Relaxed point defects in Mg2SiO4 (Imma)

Each is one defect in a periodic cell, named by the atoms that it adds and removes. Nearby atoms may have rearranged, and its site needn't be the most stable one. Unless it was free, the lattice is the bulk crystal's, which may come from another functional.

One interstitial Na atom (Mg32NaO64Si16, charge +1), loosely relaxed in r2SCAN:
113
Lattice="-5.7005 0 -8.248 -5.7005 0 8.248 0 11.4393 0" pbc="T T T"
Mg -5.7 2.86 -8.015
O -5.7 8.579 -6.647
O -5.7 0.088 -6.155
O -5.7 5.63 -6.156
O -5.7 2.86 -5.923
Si -5.7 1.364 -5.096
Si -5.7 4.355 -5.096
Na -5.706 8.581 -4.708
O -7.057 1.396 -4.184
O -4.342 1.395 -4.184
O -7.057 4.324 -4.184
O -4.342 4.324 -4.185
Mg -8.54 0.01 -4.119
Mg -2.859 0.01 -4.12
Mg -8.541 5.709 -4.119
Mg -2.858 5.709 -4.12
O -7.042 7.098 -3.96
O -4.36 7.098 -3.965
O -7.041 10.062 -3.958
O -4.359 10.059 -3.962
Mg -8.573 8.579 -3.864
Mg -2.83 8.58 -3.865
Si -5.7 7.009 -2.999
Si -5.699 10.15 -2.997
O -8.548 2.86 -2.328
O -2.851 2.859 -2.329
O -5.7 8.579 -2.255
Mg -7.129 1.479 -2.037
Mg -4.271 1.479 -2.037
Mg -7.129 4.24 -2.037
Mg -4.271 4.24 -2.038
O -8.532 5.817 -2.025
O -5.699 5.759 -1.993
O -2.867 5.817 -2.026
O -8.533 11.342 -2.025
O -2.867 11.342 -2.026
O -5.699 11.4 -1.992
O -5.7 2.86 -1.779
O -8.532 8.579 -1.799
O -2.869 8.579 -1.8
Si -8.533 7.082 -0.984
Si -2.867 7.082 -0.985
Si -8.532 10.076 -0.984
Si -2.867 10.076 -0.985
Mg -5.699 8.579 -0.185
O -9.916 7.112 -0.115
O -1.483 7.112 -0.117
O -9.916 10.046 -0.117
O -1.483 10.046 -0.118
O -7.19 7.123 -0.046
O -4.209 7.123 -0.046
O -7.19 10.035 -0.046
O -4.209 10.036 -0.045
Mg -5.7 0.024 0.058
O -9.913 1.401 0.059
O -7.187 1.412 0.079
O -4.212 1.412 0.078
O -1.486 1.401 0.059
O -9.913 4.317 0.059
O -7.187 4.307 0.078
O -4.213 4.307 0.078
O -1.486 4.318 0.058
Mg -5.7 5.696 0.057
Mg -5.7 2.859 0.248
Si -8.553 1.379 0.968
Si -2.846 1.379 0.968
Si -8.553 4.34 0.968
Si -2.846 4.34 0.968
O -8.565 2.859 1.804
O -2.833 2.86 1.804
O -5.7 8.579 1.825
Mg -9.92 7.117 1.906
Mg -1.482 7.118 1.902
Mg -9.919 10.039 1.903
Mg -1.482 10.04 1.899
O -8.551 0.106 2.017
O -2.849 0.106 2.016
O -8.551 5.612 2.016
O -2.849 5.612 2.016
O -5.7 0.103 2.121
O -5.7 5.616 2.12
Mg -7.121 7.175 2.083
Mg -4.279 7.174 2.083
Mg -7.121 9.984 2.083
Mg -4.279 9.985 2.084
O -5.7 2.86 2.335
O -8.6 8.579 2.347
O -2.799 8.58 2.348
Si -5.7 1.375 3.167
Si -5.699 4.345 3.167
Mg -8.558 2.86 3.891
Mg -2.841 2.859 3.891
O -7.067 1.405 4.064
O -4.332 1.405 4.064
O -7.067 4.314 4.064
O -4.332 4.315 4.064
O -7.073 7.12 4.174
O -4.327 7.12 4.174
O -7.073 10.039 4.174
O -4.327 10.039 4.174
Si -5.7 7.08 5.066
Si -5.7 10.079 5.066
O -5.7 8.579 5.875
O -5.7 5.823 6.119
O -5.7 11.336 6.119
Mg -7.127 1.466 6.174
Mg -4.273 1.466 6.175
Mg -7.127 4.253 6.175
Mg -4.273 4.253 6.175
O -5.7 2.86 6.453
Mg -5.699 8.579 7.895
Mg -5.699 0.018 8.196
Mg -5.7 5.702 8.196

One interstitial Na atom (Mg32NaO64Si16, charge -1), loosely relaxed in r2SCAN:
113
Lattice="-5.7005 0 -8.248 -5.7005 0 8.248 0 11.4393 0" pbc="T T T"
Mg -5.715 5.719 -8.223
Mg -5.705 11.4 -8.238
O -5.714 8.565 -6.466
O -5.967 3.239 -6.198
Mg -4.29 7.176 -6.189
Mg -4.271 9.907 -6.174
Na -4.619 1.806 -6.137
O -5.713 5.771 -6.136
O -5.72 11.419 -6.13
Si -5.768 4.421 -5.166
Si -5.781 0.529 -4.51
O -4.366 4.279 -4.265
O -7.152 1.375 -4.15
O -7.078 4.362 -4.154
Mg -2.891 5.685 -4.174
O -4.323 1.351 -4.13
O -7.089 7.1 -4.069
O -4.343 7.088 -4.081
Mg -2.835 11.366 -4.082
O -7.239 9.863 -4.024
O -4.199 9.878 -4.041
Mg -8.605 8.504 -3.89
Mg -2.831 8.504 -3.893
Si -5.717 10.207 -3.275
Si -5.714 7.126 -3.174
O -5.706 8.612 -2.38
O -8.554 2.85 -2.325
O -2.852 2.851 -2.331
Mg -7.116 1.432 -2.055
Mg -1.433 1.434 -2.065
Mg -7.119 4.253 -2.1
Mg -4.301 4.254 -2.121
O -5.704 5.839 -2.124
O -2.865 5.822 -2.065
Mg -4.272 1.426 -2.017
O -8.573 5.817 -2.031
O -8.572 11.316 -1.996
O -2.832 11.311 -2
O -5.687 11.272 -1.916
O -5.692 2.851 -1.813
O -8.58 8.555 -1.788
O -2.84 8.556 -1.8
Si -8.566 7.07 -0.973
Si -2.858 7.066 -0.988
Si -8.559 10.038 -0.964
Si -2.85 10.035 -0.965
Mg -5.706 8.577 -0.308
O -9.926 7.105 -0.067
O -7.194 7.1 -0.081
O -4.223 7.097 -0.087
O -1.499 7.11 -0.08
O -9.926 10.009 -0.059
O -1.483 10.007 -0.067
O -9.85 1.381 0.024
O -7.082 1.385 0.011
O -9.912 4.309 0.019
O -7.178 4.298 0.019
O -4.233 4.309 0.032
O -1.554 4.362 -0.042
Mg -5.706 5.709 -0.05
O -7.217 10.012 -0.031
O -4.187 9.988 -0.029
Mg -5.653 11.394 0.034
O -4.19 1.378 0.069
O -1.472 1.382 0.056
Mg -0.125 2.937 0.146
Mg -5.651 2.855 0.208
Si -8.427 1.324 0.863
Si -8.544 4.337 0.916
Si -2.864 4.333 0.935
Si -2.83 1.348 0.981
O -8.48 2.827 1.729
O -2.897 2.849 1.765
O -5.707 8.54 1.761
O -8.531 0.122 1.978
O -2.856 0.078 2.021
O -8.548 5.58 1.984
O -2.861 5.581 2
Mg -7.126 7.139 2.023
Mg -4.287 7.135 2.019
O -5.708 0.075 2.107
O -5.708 5.571 2.077
Mg -1.437 7.176 2.064
Mg -7.125 9.928 2.054
Mg -4.28 9.927 2.059
Mg -1.461 9.912 2.072
O -5.711 2.824 2.318
O -8.533 8.526 2.296
O -2.889 8.519 2.299
Si -5.704 4.318 3.139
Si -5.704 1.34 3.158
Mg -8.542 2.835 3.92
Mg -2.788 2.844 3.862
O -7.075 4.29 4.04
O -4.344 4.286 4.047
O -7.071 1.37 4.063
O -4.349 1.378 4.063
Mg -2.855 5.699 4.108
O -7.069 7.075 4.158
O -4.362 7.079 4.162
O -7.058 9.993 4.169
O -4.37 9.991 4.171
Mg -2.902 11.373 4.151
Si -5.716 7.053 5.075
Si -5.713 10.035 5.088
O -5.715 8.541 5.909
Mg -7.143 4.273 6.147
O -5.711 5.802 6.133
O -5.706 11.301 6.138
Mg -4.275 1.451 6.164
Mg -4.275 4.249 6.166
O -5.715 2.846 6.417
Mg -5.712 8.557 8.012

One interstitial Na atom (Mg32NaO64Si16, atomic moments summing to 0.7 μB), loosely relaxed in r2SCAN:
113
Lattice="-5.7005 0 -8.248 -5.7005 0 8.248 0 11.4393 0" pbc="T T T"
O -5.714 8.565 -6.474
O -5.975 3.207 -6.177
Mg -4.29 7.168 -6.197
Na -4.602 1.798 -6.132
O -5.714 5.76 -6.134
O -5.725 11.396 -6.076
Si -5.769 4.409 -5.166
Si -5.796 0.553 -4.524
O -4.363 4.269 -4.267
O -7.077 4.362 -4.151
Mg -2.885 5.688 -4.17
O -7.151 1.332 -4.108
O -4.363 1.303 -4.106
O -7.086 7.119 -4.062
O -4.345 7.099 -4.076
O -4.278 9.933 -4.053
O -7.142 9.943 -4.044
Mg -8.587 8.526 -3.893
Mg -2.836 8.517 -3.895
Si -5.713 7.076 -3.175
Si -5.704 10.06 -3.18
O -2.852 2.848 -2.341
O -8.558 2.85 -2.33
O -5.705 8.564 -2.343
Mg -7.123 4.252 -2.094
Mg -4.298 4.25 -2.116
O -5.703 5.816 -2.12
O -2.87 5.822 -2.066
Mg -4.254 1.447 -2.008
Mg -7.141 1.455 -2.038
O -8.565 5.819 -2.032
O -8.567 11.313 -2.007
O -5.695 11.273 -2.024
O -2.843 11.309 -2.014
O -5.693 2.838 -1.813
O -8.563 8.561 -1.799
O -2.854 8.56 -1.81
Si -8.56 7.07 -0.975
Si -2.861 7.065 -0.99
Si -8.558 10.041 -0.969
Si -2.851 10.037 -0.973
Mg -5.706 8.554 -0.26
O -9.921 7.112 -0.071
O -7.192 7.102 -0.076
O -4.223 7.099 -0.082
O -1.502 7.116 -0.083
O -9.923 10.011 -0.063
O -4.201 9.995 -0.052
O -1.485 10.012 -0.075
O -9.85 1.369 0.027
O -7.081 1.374 0.005
O -9.914 4.307 0.026
O -7.179 4.294 0.02
O -4.232 4.305 0.032
O -1.553 4.362 -0.036
Mg -5.705 5.702 -0.034
Mg -0.014 5.721 0.018
O -7.203 10.021 -0.05
Mg -5.655 11.395 0.011
O -4.19 1.367 0.06
O -1.468 1.373 0.061
Mg -5.651 2.856 0.214
Mg -0.129 2.942 0.154
Si -8.425 1.321 0.864
Si -8.544 4.339 0.917
Si -2.865 4.336 0.938
Si -2.831 1.347 0.979
O -8.475 2.822 1.73
O -2.899 2.845 1.764
O -5.705 8.546 1.774
O -8.54 0.119 1.984
O -2.849 0.078 2.026
O -8.549 5.582 1.987
O -2.86 5.585 2.003
Mg -7.126 7.14 2.036
Mg -4.284 7.137 2.034
Mg -9.966 9.899 2.036
Mg -1.468 9.908 2.023
O -5.708 0.081 2.101
O -5.706 5.579 2.08
Mg -1.438 7.169 2.056
Mg -7.12 9.935 2.055
Mg -4.285 9.936 2.058
O -5.712 2.831 2.315
O -8.542 8.541 2.311
O -2.878 8.538 2.315
Si -5.707 1.349 3.15
Si -5.701 4.325 3.14
Mg -8.522 2.854 3.913
Mg -2.796 2.853 3.861
O -7.071 4.298 4.042
O -4.342 4.29 4.048
O -7.077 1.376 4.055
O -4.352 1.386 4.059
Mg -2.859 5.703 4.113
Mg -2.934 11.388 4.146
O -7.071 7.085 4.161
O -4.354 7.092 4.166
O -7.065 9.997 4.17
O -4.361 9.993 4.173
Mg -8.518 11.378 4.158
Si -5.713 7.059 5.073
Si -5.713 10.036 5.087
O -5.715 8.549 5.908
Mg -7.141 4.279 6.149
O -5.709 5.808 6.133
O -5.706 11.306 6.13
Mg -7.128 1.441 6.179
Mg -4.284 1.461 6.161
Mg -4.278 4.255 6.167
O -5.717 2.849 6.423
Mg -5.712 8.549 7.999
Mg -5.703 11.402 8.23
